Relaxed structures from a DFT study of O on C's site at the C core of the basal 90° Shockley partial in SiC (P63mc)

They can include metastable forms and reference structures, such as a clean host or a free molecule. Learned potentials proposed many of the starting structures, and made any amorphous part.

The defect in the dipole's cell (C447OSi448, charge -2), relaxed in r2SCAN:
896
Lattice="19.5527 -20.1928 -1.5565 17.7566 20.1928 1.5522 0 0 12.3107" pbc="T T T"
C 17.572 -17.965 -0.017
Si 19.368 -17.346 -0.013
C 19.451 -15.45 -0.013
Si 15.937 -14.794 -0.013
Si 21.244 -14.829 -0.012
C 15.968 -12.904 -0.013
C 21.282 -12.922 -0.013
Si 14.204 -12.271 -0.012
Si 19.512 -12.289 -0.013
Si 24.854 -12.321 -0.017
C 14.204 -10.4 -0.012
C 19.52 -10.396 -0.013
C 24.866 -10.404 -0.013
Si 12.428 -9.783 -0.013
Si 17.742 -9.764 -0.012
Si 23.085 -9.761 -0.013
Si 28.432 -9.771 -0.015
C 12.413 -7.914 -0.017
C 17.722 -7.872 -0.012
C 23.077 -7.848 -0.011
C 28.441 -7.837 -0.009
Si 8.882 -7.322 -0.019
Si 14.17 -7.272 -0.014
Si 19.49 -7.241 -0.012
Si 24.858 -7.203 -0.01
Si 30.233 -7.212 -0.018
C 8.883 -5.468 -0.031
C 14.13 -5.398 -0.015
C 19.439 -5.351 -0.011
C 24.83 -5.289 -0.006
C 30.258 -5.292 -0.022
Si 5.409 -4.789 -0.012
Si 10.632 -4.83 -0.02
Si 15.871 -4.741 -0.013
Si 21.202 -4.707 -0.012
Si 32.079 -4.692 -0.013
Si 26.618 -4.622 0.029
C 10.607 -2.969 -0.025
C 5.482 -2.925 -0.015
C 15.772 -2.853 -0.014
C 21.09 -2.811 -0.016
C 32.158 -2.786 -0.019
Si 8.879 -2.4 -0.036
Si 3.779 -2.222 -0.002
Si 13.975 -2.239 -0.021
Si 19.268 -2.197 -0.011
Si 24.643 -2.117 0.009
Si 30.372 -2.11 -0.031
C 13.769 -0.36 -0.017
C 3.925 -0.334 -0.018
C 19.065 -0.312 -0.009
C 35.996 -0.304 -0.011
C 26.564 -2.686 0.089
Si 5.784 0.237 0.06
Si 27.168 0.538 0.368
Si 25.079 0.536 1.4
C 20.224 -17.98 1.53
C 22.116 -15.468 1.528
C 16.802 -15.432 1.524
Si 23.922 -14.861 1.525
Si 18.583 -14.809 1.524
C 13.324 -12.88 1.527
C 18.621 -12.912 1.525
C 23.952 -12.943 1.524
Si 16.855 -12.28 1.525
Si 22.179 -12.3 1.525
C 11.547 -10.406 1.527
C 16.859 -10.397 1.525
C 22.191 -10.396 1.526
C 27.539 -10.416 1.524
Si 9.771 -9.796 1.527
Si 15.083 -9.771 1.526
Si 20.409 -9.763 1.526
Si 25.761 -9.762 1.525
C 9.765 -7.933 1.519
C 15.063 -7.89 1.524
C 20.392 -7.863 1.527
C 25.762 -7.836 1.528
Si 11.528 -7.31 1.52
Si 16.823 -7.252 1.526
Si 22.168 -7.228 1.527
Si 27.548 -7.194 1.534
C 11.509 -5.453 1.515
C 6.254 -5.444 1.529
C 16.773 -5.369 1.526
C 22.12 -5.332 1.528
C 27.556 -5.272 1.545
Si 8.019 -4.84 1.51
Si 13.24 -4.773 1.522
Si 18.525 -4.724 1.526
Si 23.893 -4.678 1.531
Si 29.383 -4.66 1.531
C 8.051 -2.993 1.488
C 2.886 -2.862 1.543
C 13.167 -2.89 1.521
C 18.413 -2.832 1.526
C 23.778 -2.783 1.532
C 29.452 -2.761 1.531
Si 11.39 -2.29 1.52
Si 6.342 -2.249 1.534
Si 16.602 -2.213 1.529
Si 21.94 -2.175 1.528
Si 33.114 -2.175 1.524
C 11.138 -0.42 1.484
C 1.325 -0.316 1.546
C 16.385 -0.33 1.54
C 21.698 -0.292 1.525
C 33.351 -0.282 1.497
Si 9.294 0.156 1.469
Si 19.896 0.329 1.532
Si 35.155 0.335 1.52
Si 29.922 0.394 1.522
C 8.934 2.047 1.459
C 3.344 2.19 1.546
C 14.377 2.173 1.54
C 19.728 2.222 1.535
C 24.91 2.388 1.548
Si 10.733 2.718 1.514
Si 5.179 2.779 1.542
Si 16.145 2.814 1.537
Si 21.469 2.867 1.535
Si 31.855 2.895 1.541
C 10.678 4.636 1.531
C 5.243 4.692 1.539
C 16.066 4.709 1.538
C 21.397 4.751 1.542
C 31.918 4.781 1.541
Si 7.056 5.283 1.521
Si 12.46 5.296 1.535
Si 17.834 5.353 1.539
Si 23.146 5.408 1.55
Si 28.424 5.462 1.547
C 7.077 7.216 1.532
C 12.44 7.215 1.539
C 17.798 7.25 1.541
C 23.119 7.286 1.548
C 28.424 7.325 1.543
Si 10.651 7.839 1.538
Si 16.01 7.866 1.541
Si 21.342 7.893 1.544
Si 26.65 7.923 1.55
C 10.656 9.764 1.541
C 16.006 9.763 1.543
C 21.33 9.77 1.544
C 26.643 9.783 1.543
Si 14.228 10.397 1.543
Si 19.558 10.401 1.544
Si 24.868 10.397 1.544
C 14.25 12.306 1.546
C 19.572 12.289 1.545
C 24.868 12.264 1.542
Si 16.04 12.929 1.546
Si 21.349 12.91 1.545
C 16.093 14.823 1.548
C 21.388 14.785 1.545
Si 17.892 15.453 1.549
Si 16.252 17.994 1.549
Si 27.66 -2.095 1.605
C 6.39 -0.466 1.552
Si 3.148 0.29 1.554
Si 14.537 0.276 1.552
C 30.079 2.288 1.556
Si 26.661 2.994 1.599
C 26.664 4.849 1.572
C 17.998 17.347 1.552
C 28.152 -0.24 1.735
C 8.888 -5.478 3.047
Si 8.898 -2.343 3.025
Si 24.684 -2.121 3.04
C 8.863 -0.574 2.958
C 24.414 -0.237 2.996
C 30.814 -0.25 3.012
Si 22.557 0.361 3.043
Si 32.558 0.36 3.049
Si 7.929 2.683 3.017
C 7.954 4.625 3.044
C 17.567 -17.964 3.062
Si 19.364 -17.342 3.065
C 19.448 -15.447 3.064
Si 15.947 -14.78 3.064
Si 21.241 -14.826 3.064
C 15.974 -12.896 3.065
C 21.28 -12.921 3.064
Si 14.207 -12.273 3.067
Si 19.51 -12.289 3.064
Si 24.856 -12.321 3.061
C 14.205 -10.402 3.066
C 19.519 -10.396 3.065
C 24.867 -10.404 3.064
Si 12.43 -9.787 3.064
Si 17.741 -9.765 3.065
Si 23.085 -9.761 3.065
Si 28.431 -9.77 3.066
C 12.416 -7.921 3.058
C 17.72 -7.873 3.065
C 23.077 -7.848 3.066
C 28.441 -7.836 3.074
Si 8.884 -7.329 3.058
Si 14.171 -7.276 3.061
Si 19.488 -7.241 3.065
Si 24.859 -7.204 3.067
Si 30.233 -7.212 3.074
C 14.132 -5.403 3.06
C 19.436 -5.352 3.066
C 24.832 -5.292 3.067
C 30.26 -5.293 3.082
Si 5.416 -4.786 3.075
Si 10.641 -4.842 3.058
Si 15.871 -4.741 3.065
Si 21.199 -4.709 3.066
Si 32.086 -4.7 3.072
Si 26.622 -4.624 3.073
C 10.637 -2.994 3.065
C 5.499 -2.919 3.091
C 15.769 -2.852 3.067
C 21.082 -2.816 3.064
C 32.178 -2.804 3.076
C 26.572 -2.69 3.076
Si 3.793 -2.224 3.087
Si 13.968 -2.242 3.072
Si 19.262 -2.198 3.065
Si 30.41 -2.114 3.067
C 13.677 -0.37 3.112
C 3.949 -0.337 3.124
C 19.049 -0.314 3.061
C 35.988 -0.302 3.072
Si 5.798 0.226 3.074
Si 0.497 0.319 3.089
Si 17.241 0.309 3.067
C 6.064 2.136 3.072
C 11.639 2.1 3.086
C 17.072 2.203 3.071
C 22.356 2.248 3.076
C 32.705 2.255 3.073
C 27.524 2.378 3.146
Si 2.488 2.822 3.089
Si 13.434 2.758 3.08
Si 18.823 2.842 3.071
Si 24.07 2.932 3.098
Si 34.482 2.87 3.073
Si 29.274 3 3.09
C 13.37 4.668 3.076
C 18.742 4.731 3.076
C 24.031 4.803 3.099
C 29.298 4.853 3.081
Si 9.755 5.259 3.069
Si 15.149 5.325 3.077
Si 20.499 5.376 3.079
Si 25.782 5.449 3.106
Si 31.068 5.439 3.08
C 9.757 7.198 3.076
C 15.12 7.233 3.079
C 20.463 7.265 3.082
C 25.769 7.315 3.092
Si 7.977 7.849 3.073
Si 13.329 7.851 3.079
Si 18.682 7.88 3.08
Si 23.994 7.911 3.086
Si 29.309 7.925 3.082
C 13.331 9.762 3.081
C 18.672 9.767 3.082
C 23.984 9.776 3.082
Si 11.551 10.411 3.081
Si 16.898 10.399 3.081
Si 22.212 10.4 3.083
C 11.567 12.338 3.084
C 16.919 12.298 3.084
C 22.218 12.277 3.083
Si 13.365 12.947 3.083
Si 18.702 12.924 3.084
Si 23.991 12.887 3.082
C 13.409 14.849 3.084
C 18.753 14.811 3.087
Si 20.544 15.441 3.087
Si 15.221 15.466 3.086
C 15.322 17.364 3.086
Si 18.911 17.984 3.093
Si 11.725 0.184 3.154
Si 27.873 0.565 3.44
Si 8.406 0.196 4.451
Si 29.965 0.541 4.469
C 20.221 -17.976 4.604
Si 22.035 -17.36 4.607
C 22.114 -15.462 4.604
C 16.799 -15.433 4.602
Si 23.921 -14.856 4.6
Si 18.581 -14.809 4.603
C 13.321 -12.888 4.606
C 18.62 -12.911 4.604
C 23.952 -12.94 4.6
Si 16.855 -12.279 4.605
Si 22.178 -12.298 4.602
C 11.55 -10.409 4.605
C 16.858 -10.396 4.605
C 22.19 -10.395 4.603
C 27.537 -10.417 4.602
Si 9.773 -9.804 4.604
Si 15.083 -9.771 4.604
Si 20.409 -9.762 4.604
Si 25.761 -9.761 4.603
C 9.767 -7.947 4.595
C 15.062 -7.889 4.603
C 20.393 -7.861 4.604
C 25.76 -7.834 4.607
Si 11.531 -7.324 4.598
Si 16.822 -7.253 4.604
Si 22.17 -7.225 4.604
Si 27.543 -7.185 4.612
C 6.262 -5.455 4.607
C 11.518 -5.473 4.596
C 16.773 -5.37 4.604
C 22.127 -5.327 4.604
C 27.534 -5.248 4.624
Si 8.031 -4.859 4.587
Si 13.251 -4.795 4.605
Si 18.526 -4.725 4.604
Si 23.904 -4.671 4.603
Si 29.337 -4.609 4.607
C 8.079 -3.014 4.564
C 2.885 -2.861 4.625
C 13.196 -2.919 4.615
C 18.415 -2.834 4.604
C 23.812 -2.767 4.594
C 29.334 -2.633 4.602
Si 11.421 -2.375 4.636
Si 6.402 -2.274 4.614
Si 16.61 -2.216 4.604
Si 21.952 -2.173 4.596
Si 33.124 -2.176 4.606
C 1.34 -0.314 4.641
C 16.41 -0.331 4.604
C 21.699 -0.293 4.571
C 33.351 -0.283 4.603
Si 14.585 0.28 4.608
Si 19.896 0.328 4.588
Si 35.152 0.337 4.613
Si 25.119 0.387 4.596
C 8.797 2.086 4.565
C 3.36 2.192 4.636
C 14.398 2.176 4.609
C 19.724 2.221 4.607
C 24.958 2.286 4.629
C 30.137 2.391 4.618
Si 10.673 2.669 4.609
Si 5.205 2.768 4.628
Si 16.157 2.819 4.609
Si 21.462 2.867 4.611
Si 31.888 2.938 4.614
C 10.656 4.614 4.615
C 5.253 4.683 4.622
C 16.072 4.712 4.614
C 21.395 4.753 4.618
C 26.662 4.835 4.648
C 31.937 4.81 4.616
Si 7.065 5.278 4.602
Si 12.448 5.285 4.614
Si 17.838 5.355 4.615
Si 23.14 5.42 4.625
Si 28.424 5.451 4.63
C 7.08 7.214 4.611
C 12.435 7.211 4.617
C 17.8 7.252 4.618
C 23.115 7.294 4.624
C 28.425 7.318 4.623
Si 10.651 7.844 4.614
Si 16.012 7.867 4.617
Si 21.34 7.895 4.621
Si 26.651 7.921 4.627
C 10.657 9.767 4.619
C 16.007 9.764 4.619
C 21.328 9.771 4.621
C 26.644 9.779 4.619
Si 14.228 10.401 4.619
Si 19.558 10.402 4.621
Si 24.869 10.394 4.621
C 14.25 12.309 4.621
C 19.573 12.291 4.622
C 24.868 12.26 4.618
Si 16.04 12.931 4.622
Si 21.35 12.912 4.623
C 16.093 14.824 4.624
C 21.391 14.789 4.626
Si 17.893 15.455 4.626
C 17.998 17.35 4.631
Si 16.25 17.995 4.627
Si 27.38 -2.066 4.671
C 6.599 -0.387 4.685
Si 3.172 0.298 4.662
Si 26.667 2.975 4.673
C 26.894 -0.234 4.796
C 11.037 -0.554 4.866
C 9.489 -0.555 5.699
Si 8.984 -2.381 6.038
C 17.567 -17.963 6.135
Si 19.361 -17.34 6.139
C 19.448 -15.445 6.141
Si 15.937 -14.794 6.142
Si 21.24 -14.822 6.141
C 15.968 -12.904 6.143
C 21.28 -12.918 6.141
Si 14.205 -12.273 6.143
Si 19.51 -12.287 6.142
Si 24.854 -12.319 6.139
C 14.205 -10.402 6.143
C 19.519 -10.395 6.142
C 24.866 -10.403 6.142
Si 12.43 -9.789 6.145
Si 17.741 -9.764 6.143
Si 23.085 -9.76 6.142
Si 28.432 -9.769 6.141
C 12.415 -7.922 6.144
C 17.72 -7.872 6.143
C 23.076 -7.847 6.144
C 28.441 -7.837 6.146
Si 8.885 -7.351 6.133
Si 14.171 -7.279 6.145
Si 19.489 -7.241 6.143
Si 24.858 -7.203 6.145
Si 30.233 -7.211 6.138
C 8.896 -5.511 6.118
C 14.136 -5.407 6.147
C 19.439 -5.351 6.142
C 24.83 -5.289 6.149
C 30.258 -5.292 6.133
Si 10.65 -4.89 6.147
Si 5.415 -4.797 6.141
Si 15.877 -4.746 6.146
Si 21.202 -4.707 6.142
Si 32.079 -4.693 6.142
C 5.498 -2.915 6.146
C 15.787 -2.858 6.149
C 21.091 -2.812 6.138
C 32.157 -2.786 6.135
Si 19.27 -2.198 6.14
Si 30.371 -2.11 6.123
C 19.07 -0.312 6.137
C 24.235 -0.262 6.099
C 35.996 -0.303 6.146
C 30.632 -0.217 6.075
Si 17.256 0.311 6.142
Si 22.491 0.351 6.122
Si 32.487 0.371 6.119
C 11.699 2.117 6.141
C 17.075 2.205 6.148
C 22.347 2.247 6.146
Si 7.96 2.713 6.133
Si 13.468 2.788 6.144
Si 18.827 2.842 6.149
C 7.959 4.641 6.148
Si 9.76 5.273 6.15
Si 26.618 -4.622 6.184
C 10.666 -3.068 6.162
C 26.564 -2.686 6.244
Si 14 -2.25 6.152
Si 3.795 -2.231 6.166
Si 24.643 -2.117 6.163
C 13.815 -0.365 6.163
C 4.043 -0.342 6.224
Si 12.011 0.216 6.216
Si 0.489 0.323 6.162
C 6.097 2.141 6.195
C 32.691 2.257 6.151
C 27.512 2.355 6.224
Si 24.064 2.936 6.151
Si 29.266 2.949 6.173
Si 34.475 2.868 6.153
C 13.386 4.687 6.151
C 18.744 4.731 6.154
C 24.028 4.805 6.157
C 29.291 4.821 6.167
Si 15.16 5.335 6.152
Si 20.501 5.375 6.157
Si 25.782 5.447 6.18
Si 31.062 5.427 6.158
C 9.759 7.206 6.154
C 15.125 7.239 6.156
C 20.465 7.264 6.159
C 25.769 7.313 6.168
Si 7.977 7.849 6.153
Si 13.333 7.854 6.154
Si 18.683 7.88 6.158
Si 23.994 7.909 6.164
Si 29.31 7.924 6.16
C 13.333 9.762 6.157
C 18.673 9.767 6.159
C 23.984 9.773 6.16
Si 11.554 10.408 6.159
Si 16.898 10.4 6.159
Si 22.212 10.398 6.16
C 11.573 12.328 6.162
C 16.918 12.298 6.161
C 22.218 12.275 6.16
Si 13.368 12.945 6.163
Si 18.701 12.924 6.161
Si 23.993 12.879 6.158
C 13.415 14.845 6.166
C 18.752 14.811 6.164
Si 20.542 15.441 6.165
Si 15.224 15.465 6.164
C 15.328 17.363 6.166
Si 18.912 17.984 6.175
Si 5.936 0.24 6.266
Si 27.168 0.538 6.523
Si 9.466 0.19 7.453
Si 8.031 -4.877 7.635
C 8.072 -3.04 7.567
C 33.344 -0.281 7.65
Si 25.078 0.536 7.555
C 8.985 2.084 7.618
C 20.214 -17.976 7.678
Si 22.028 -17.359 7.681
C 22.111 -15.46 7.68
C 16.802 -15.432 7.68
Si 23.916 -14.853 7.678
Si 18.582 -14.808 7.68
C 13.324 -12.881 7.683
C 18.621 -12.911 7.681
C 23.95 -12.939 7.678
Si 16.855 -12.28 7.681
Si 22.177 -12.298 7.68
C 11.549 -10.409 7.686
C 16.859 -10.397 7.681
C 22.19 -10.395 7.681
C 27.539 -10.416 7.68
Si 9.772 -9.801 7.686
Si 15.083 -9.773 7.683
Si 20.408 -9.763 7.682
Si 25.761 -9.762 7.681
C 9.766 -7.94 7.681
C 15.064 -7.892 7.683
C 20.392 -7.862 7.682
C 25.762 -7.836 7.684
Si 11.532 -7.322 7.689
Si 16.824 -7.254 7.683
Si 22.168 -7.228 7.683
Si 27.548 -7.194 7.689
C 6.256 -5.455 7.68
C 11.517 -5.47 7.693
C 16.777 -5.371 7.684
C 22.121 -5.332 7.683
C 27.556 -5.271 7.7
Si 13.247 -4.782 7.686
Si 18.529 -4.726 7.683
Si 23.893 -4.678 7.686
Si 29.383 -4.66 7.686
C 2.883 -2.869 7.695
C 13.187 -2.898 7.693
C 18.424 -2.834 7.682
C 23.778 -2.783 7.687
C 29.451 -2.761 7.686
Si 6.383 -2.35 7.695
Si 11.416 -2.307 7.685
Si 16.622 -2.215 7.687
Si 21.941 -2.175 7.682
Si 33.111 -2.175 7.678
C 11.236 -0.422 7.748
C 1.329 -0.315 7.699
C 16.434 -0.33 7.688
C 21.698 -0.293 7.679
Si 3.148 0.302 7.715
Si 14.623 0.288 7.702
Si 19.898 0.328 7.685
Si 35.145 0.337 7.671
Si 29.921 0.394 7.677
C 3.345 2.197 7.704
C 14.402 2.183 7.689
C 19.728 2.221 7.689
C 30.078 2.288 7.711
C 24.91 2.388 7.703
Si 5.183 2.789 7.705
Si 10.769 2.751 7.678
Si 16.162 2.824 7.689
Si 21.469 2.867 7.69
Si 31.854 2.894 7.696
C 5.246 4.695 7.697
C 10.693 4.659 7.687
C 16.075 4.716 7.692
C 21.398 4.752 7.697
C 26.664 4.849 7.728
C 31.918 4.781 7.696
Si 7.06 5.285 7.685
Si 12.472 5.311 7.692
Si 17.84 5.357 7.693
Si 23.147 5.407 7.705
Si 28.425 5.461 7.702
C 7.078 7.217 7.693
C 12.445 7.225 7.694
C 17.801 7.253 7.696
C 23.119 7.285 7.703
C 28.425 7.325 7.699
Si 10.653 7.844 7.694
Si 16.013 7.87 7.696
Si 21.342 7.892 7.699
Si 26.65 7.921 7.705
C 10.657 9.767 7.698
C 16.007 9.765 7.697
C 21.329 9.768 7.698
C 26.644 9.779 7.699
Si 14.228 10.399 7.698
Si 19.559 10.4 7.698
Si 24.867 10.39 7.699
C 14.25 12.307 7.701
C 19.573 12.29 7.7
C 24.866 12.253 7.696
Si 16.04 12.929 7.701
Si 21.35 12.908 7.699
C 16.093 14.823 7.703
C 21.391 14.786 7.701
Si 17.891 15.452 7.704
C 17.996 17.346 7.709
Si 16.251 17.994 7.705
Si 27.659 -2.095 7.76
Si 26.66 2.994 7.755
C 6.774 -0.521 7.918
C 28.151 -0.24 7.891
C 8.329 -0.547 8.696
Si 8.829 -2.358 9.094
C 17.566 -17.965 9.217
Si 19.361 -17.343 9.219
C 19.447 -15.447 9.22
Si 15.947 -14.781 9.22
Si 21.239 -14.825 9.22
C 15.975 -12.896 9.221
C 21.279 -12.92 9.22
Si 14.207 -12.273 9.223
Si 19.51 -12.289 9.22
Si 24.855 -12.323 9.216
C 14.205 -10.402 9.223
C 19.519 -10.396 9.221
C 24.867 -10.405 9.22
Si 12.43 -9.787 9.225
Si 17.741 -9.765 9.221
Si 23.085 -9.761 9.22
Si 28.432 -9.769 9.221
C 12.418 -7.921 9.225
C 17.721 -7.874 9.222
C 23.077 -7.848 9.221
C 28.441 -7.836 9.229
Si 8.881 -7.326 9.216
Si 14.173 -7.275 9.222
Si 19.489 -7.242 9.222
Si 24.859 -7.204 9.222
Si 30.233 -7.212 9.23
C 8.878 -5.469 9.202
C 14.136 -5.402 9.222
C 19.438 -5.353 9.222
C 24.832 -5.292 9.222
C 30.26 -5.293 9.238
Si 5.411 -4.807 9.227
Si 10.623 -4.822 9.209
Si 15.877 -4.742 9.223
Si 21.201 -4.709 9.222
Si 32.085 -4.7 9.228
Si 26.621 -4.624 9.229
C 10.581 -2.952 9.198
C 5.492 -2.937 9.234
C 15.785 -2.854 9.225
C 21.086 -2.817 9.221
C 32.177 -2.804 9.231
C 26.572 -2.691 9.231
Si 3.782 -2.243 9.234
Si 13.994 -2.236 9.232
Si 19.269 -2.199 9.223
Si 24.684 -2.121 9.196
Si 30.409 -2.114 9.223
C 13.805 -0.353 9.238
C 3.966 -0.347 9.249
C 19.06 -0.315 9.219
C 35.973 -0.302 9.217
C 24.413 -0.237 9.152
C 30.812 -0.25 9.167
Si 0.473 0.323 9.229
Si 17.26 0.311 9.228
Si 22.555 0.36 9.199
Si 32.556 0.36 9.204
C 6.066 2.129 9.226
C 11.699 2.132 9.226
C 17.077 2.206 9.228
C 22.355 2.248 9.232
C 32.704 2.255 9.229
Si 7.955 2.657 9.172
Si 13.469 2.788 9.232
Si 18.827 2.844 9.227
Si 34.48 2.87 9.228
Si 29.274 3 9.246
C 7.962 4.605 9.209
C 13.388 4.688 9.23
C 18.744 4.733 9.232
C 29.298 4.852 9.237
Si 9.761 5.26 9.226
Si 15.161 5.337 9.233
Si 20.501 5.377 9.235
Si 31.068 5.438 9.236
C 9.757 7.198 9.232
C 15.125 7.241 9.235
C 20.465 7.265 9.237
C 25.77 7.314 9.248
Si 7.978 7.85 9.232
Si 13.332 7.855 9.236
Si 18.684 7.881 9.236
Si 23.994 7.909 9.243
Si 29.309 7.923 9.239
C 13.331 9.764 9.238
C 18.673 9.767 9.237
C 23.984 9.773 9.239
Si 11.552 10.412 9.237
Si 16.898 10.4 9.237
Si 22.211 10.396 9.238
C 11.567 12.339 9.24
C 16.918 12.297 9.239
C 22.217 12.273 9.238
Si 13.365 12.947 9.238
Si 18.701 12.921 9.239
Si 23.991 12.876 9.234
C 13.408 14.848 9.239
C 18.752 14.808 9.241
Si 20.541 15.434 9.241
Si 15.219 15.466 9.24
C 15.318 17.363 9.239
Si 18.908 17.981 9.246
Si 5.784 0.236 9.296
Si 11.953 0.226 9.283
C 27.524 2.378 9.301
Si 24.07 2.932 9.253
C 24.031 4.803 9.255
Si 25.782 5.449 9.262
Si 27.873 0.565 9.596
Si 8.448 0.117 10.575
Si 29.965 0.54 10.625
C 11.503 -5.44 10.749
Si 8.025 -4.834 10.739
C 8.065 -2.952 10.712
Si 11.376 -2.268 10.738
C 11.12 -0.455 10.737
C 21.699 -0.293 10.73
C 8.822 1.999 10.734
C 20.221 -17.98 10.756
C 22.114 -15.466 10.757
C 16.8 -15.434 10.759
Si 23.918 -14.858 10.755
Si 18.582 -14.811 10.76
C 13.32 -12.887 10.762
C 18.62 -12.913 10.76
C 23.951 -12.942 10.755
Si 16.856 -12.28 10.761
Si 22.178 -12.3 10.758
C 11.547 -10.406 10.762
C 16.859 -10.397 10.761
C 22.19 -10.396 10.759
C 27.538 -10.419 10.757
Si 9.772 -9.795 10.762
Si 15.084 -9.77 10.761
Si 20.409 -9.762 10.759
Si 25.761 -9.762 10.759
C 9.764 -7.931 10.755
C 15.064 -7.889 10.76
C 20.394 -7.861 10.76
C 25.761 -7.835 10.762
Si 11.526 -7.303 10.755
Si 16.824 -7.253 10.76
Si 22.17 -7.225 10.761
Si 27.544 -7.185 10.768
C 6.263 -5.446 10.761
C 16.776 -5.37 10.761
C 22.128 -5.327 10.761
C 27.533 -5.248 10.779
Si 13.24 -4.772 10.755
Si 18.528 -4.725 10.761
Si 23.904 -4.671 10.759
Si 29.337 -4.609 10.763
C 2.876 -2.867 10.768
C 13.16 -2.899 10.753
C 18.42 -2.834 10.762
C 23.812 -2.767 10.751
C 29.334 -2.633 10.758
Si 6.356 -2.273 10.777
Si 16.617 -2.214 10.764
Si 21.952 -2.173 10.754
Si 33.123 -2.176 10.761
Si 27.38 -2.066 10.826
C 6.588 -0.394 10.823
C 1.305 -0.315 10.763
C 16.43 -0.329 10.768
C 33.35 -0.283 10.759
Si 3.115 0.302 10.775
Si 14.616 0.286 10.773
Si 19.896 0.328 10.751
Si 35.15 0.336 10.767
Si 25.119 0.387 10.752
C 3.342 2.196 10.77
C 14.407 2.183 10.769
C 19.723 2.221 10.766
C 24.957 2.286 10.785
C 30.137 2.391 10.774
Si 10.703 2.652 10.754
Si 5.186 2.782 10.777
Si 16.163 2.823 10.769
Si 21.462 2.867 10.768
Si 31.888 2.937 10.77
Si 26.667 2.975 10.829
C 10.656 4.604 10.763
C 5.246 4.69 10.768
C 16.076 4.716 10.771
C 21.395 4.753 10.774
C 26.661 4.835 10.804
C 31.937 4.81 10.773
Si 7.063 5.268 10.757
Si 12.451 5.284 10.768
Si 17.841 5.357 10.772
Si 23.14 5.42 10.782
Si 28.424 5.451 10.786
C 7.08 7.208 10.766
C 12.435 7.209 10.771
C 17.801 7.253 10.774
C 23.115 7.294 10.781
C 28.425 7.318 10.78
Si 10.65 7.841 10.771
Si 16.014 7.869 10.774
Si 21.34 7.895 10.778
Si 26.651 7.921 10.785
C 10.656 9.765 10.775
C 16.007 9.765 10.776
C 21.328 9.771 10.777
C 26.644 9.779 10.778
Si 14.228 10.4 10.776
Si 19.557 10.4 10.777
Si 24.868 10.394 10.777
C 14.249 12.309 10.777
C 19.571 12.288 10.778
C 24.867 12.26 10.774
Si 16.039 12.929 10.778
Si 21.348 12.905 10.778
C 16.091 14.823 10.779
C 21.388 14.781 10.779
Si 17.889 15.452 10.78
C 17.991 17.347 10.78
Si 16.244 17.994 10.778
C 26.893 -0.234 10.952
O 8.832 -0.655 12.245
C 30.635 -0.217 12.232
C 24.235 -0.262 12.256
Si 11.917 0.215 12.255
Si 0.489 0.319 12.313
Si 17.245 0.31 12.312
Si 22.491 0.351 12.28
Si 32.491 0.371 12.277
C 6.053 2.144 12.317
C 11.688 2.122 12.29
C 17.072 2.204 12.311
C 22.347 2.247 12.303
C 32.693 2.256 12.308
Si 7.922 2.665 12.283
Si 2.482 2.826 12.316
Si 13.457 2.78 12.3
Si 18.824 2.841 12.309
Si 24.064 2.936 12.307
Si 29.266 2.949 12.329
Si 34.478 2.867 12.31
C 7.954 4.611 12.295
C 13.382 4.682 12.306
C 18.743 4.73 12.312
C 24.028 4.805 12.313
C 29.291 4.821 12.323
Si 9.754 5.254 12.301
Si 15.156 5.332 12.308
Si 20.5 5.375 12.314
Si 25.781 5.447 12.336
Si 31.061 5.428 12.314
C 9.757 7.195 12.308
C 15.123 7.237 12.311
C 20.464 7.264 12.316
C 25.769 7.313 12.324
Si 7.977 7.846 12.306
Si 13.331 7.85 12.31
Si 18.683 7.88 12.315
Si 23.994 7.91 12.32
Si 29.308 7.926 12.316
C 13.332 9.759 12.313
C 18.672 9.766 12.316
C 23.984 9.776 12.317
Si 11.553 10.406 12.314
Si 16.898 10.399 12.315
Si 22.213 10.4 12.316
C 11.573 12.327 12.317
C 16.917 12.297 12.317
C 22.22 12.278 12.316
Si 13.368 12.944 12.318
Si 18.7 12.922 12.317
Si 23.996 12.884 12.314
C 13.414 14.845 12.321
C 18.749 14.809 12.318
Si 20.538 15.436 12.319
Si 15.223 15.465 12.32
C 15.327 17.363 12.321
Si 18.902 17.982 12.32
C 27.513 2.355 12.38
